Relaxed crystal structures

CsWSbO6 (Imma), relaxed in r2SCAN:
{"group": "Imma", "cell": {"a": 7.314, "b": 7.237, "c": 10.353}, "sites": [["Cs", "4e", 0, 0.25, 0.6259], ["Sb", "4a", 0, 0, 0], ["W", "4c", 0.25, 0.25, 0.25], ["O", "4e", 0, 0.25, 0.3071], ["O", "4e", 0, 0.25, 0.9277], ["O", "16j", 0.1917, 0.436, 0.1273]]}

CsSbTeO6 (Imma), relaxed in PBEsol:
{"group": "Imma", "cell": {"a": 7.28, "b": 7.218, "c": 10.269}, "sites": [["Cs", "4e", 0, 0.25, 0.6263], ["Sb", "4a", 0, 0, 0], ["Te", "4c", 0.25, 0.25, 0.25], ["O", "4e", 0, 0.25, 0.3204], ["O", "4e", 0, 0.25, 0.9252], ["O", "16j", 0.201, 0.4443, 0.127]]}

SbTeO5F (Imma), relaxed in r2SCAN:
{"group": "Imma", "cell": {"a": 7.094, "b": 7.528, "c": 9.878}, "sites": [["Sb", "4a", 0, 0, 0], ["Te", "4c", 0.25, 0.25, 0.25], ["O", "4e", 0, 0.25, 0.3227], ["F", "4e", 0, 0.25, 0.9151], ["O", "16j", 0.1985, 0.4339, 0.1219]]}

CsWSbO6 (Ima2), relaxed in r2SCAN:
{"group": "Ima2", "cell": {"a": 7.213, "b": 10.262, "c": 7.44}, "sites": [["Cs", "4b", 0.25, 0.6276, 0], ["Sb", "4a", 0, 0, -0.0134], ["W", "4b", 0.25, 0.2418, 0.2639], ["O", "4b", 0.25, 0.3138, -0.0086], ["O", "4b", 0.25, 0.9267, -0.0141], ["O", "8c", 0.4355, 0.1272, 0.1773], ["O", "8c", 0.4358, 0.1293, 0.7988]]}

WSbO5F (Cc), relaxed in r2SCAN:
{"group": "Ia", "cell": {"a": 7.151, "b": 10.452, "c": 7.328, "beta": 93.17}, "sites": [["Sb", "4a", 0, -0.0016, 0], ["W", "4a", 0.2239, 0.2691, 0.2306], ["O", "4a", 0.2403, 0.3054, -0.0055], ["O", "4a", 0.251, 0.9328, 0.0053], ["F", "4a", 0.4469, 0.1299, 0.1953], ["O", "4a", 0.0749, 0.1248, 0.1867], ["O", "4a", 0.0469, 0.3794, 0.2954], ["O", "4a", 0.4251, 0.3672, 0.3204]]}

TaSbO4F2 (Imma), relaxed in r2SCAN:
{"group": "Imma", "cell": {"a": 7.597, "b": 7.599, "c": 9.959}, "sites": [["Sb", "4a", 0, 0, 0], ["Ta", "4c", 0.25, 0.25, 0.25], ["F", "4e", 0, 0.25, 0.3273], ["F", "4e", 0, 0.25, 0.9177], ["O", "16j", 0.1762, 0.4295, 0.1263]]}

ReSbO6 (Ima2), relaxed in r2SCAN:
{"group": "Ima2", "cell": {"a": 7.096, "b": 9.941, "c": 7.666}, "sites": [["Re", "4b", 0.25, 0.2329, 0], ["Sb", "4a", 0, 0, 0.2948], ["O", "4b", 0.25, 0.1695, 0.7932], ["O", "4b", 0.25, 0.5752, 0.7949], ["O", "8c", 0.0692, 0.1298, 0.1073], ["O", "8c", 0.0687, 0.1367, 0.473]]}

WSbO5F (Ima2), relaxed in r2SCAN:
{"group": "Ima2", "cell": {"a": 7.561, "b": 9.858, "c": 7.375}, "sites": [["Sb", "4a", 0, 0, 0], ["W", "4b", 0.25, 0.2394, 0.2804], ["O", "4b", 0.25, 0.3159, 0.0069], ["F", "4b", 0.25, 0.915, 0.0015], ["O", "8c", 0.4273, 0.1221, 0.1887], ["O", "8c", 0.4279, 0.1259, 0.8171]]}

WSbO5F (Imma), relaxed in r2SCAN:
{"group": "Imma", "cell": {"a": 7.546, "b": 7.149, "c": 10.277}, "sites": [["Sb", "4a", 0, 0, 0], ["W", "4c", 0.25, 0.25, 0.25], ["F", "4e", 0, 0.25, 0.3239], ["O", "4e", 0, 0.25, 0.9301], ["O", "16j", 0.1801, 0.4327, 0.1338]]}

TaSbO4F2 (Ima2), relaxed in r2SCAN:
{"group": "Ima2", "cell": {"a": 7.154, "b": 10.97, "c": 7.311}, "sites": [["Sb", "4a", 0, 0, 0.99], ["Ta", "4b", 0.25, 0.2747, 0.2455], ["O", "4b", 0.25, 0.2984, -0.0107], ["O", "4b", 0.25, 0.9411, 0.0219], ["F", "8c", 0.4398, 0.1231, 0.1868], ["O", "8c", 0.4451, 0.1211, 0.8055]]}

TaSbO4F2 (I212121), relaxed in r2SCAN:
{"group": "I2_12_12_1", "cell": {"a": 7.319, "b": 7.215, "c": 10.922}, "sites": [["Sb", "4a", 0.487, 0, 0.25], ["Ta", "4b", 0.25, 0.2106, 0], ["O", "4c", 0, 0.25, 0.0465], ["O", "4c", 0, 0.25, 0.6921], ["F", "8d", 0.1887, 0.4393, 0.8703], ["O", "8d", 0.1931, 0.0494, 0.8743]]}

NbSbO4F2 (I212121), relaxed in r2SCAN:
{"group": "I2_12_12_1", "cell": {"a": 7.298, "b": 7.227, "c": 10.994}, "sites": [["Sb", "4a", 0.4908, 0, 0.25], ["Nb", "4b", 0.25, 0.2048, 0], ["O", "4c", 0, 0.25, 0.0449], ["O", "4c", 0, 0.25, 0.6928], ["F", "8d", 0.1893, 0.4391, 0.8689], ["O", "8d", 0.1922, 0.0482, 0.874]]}
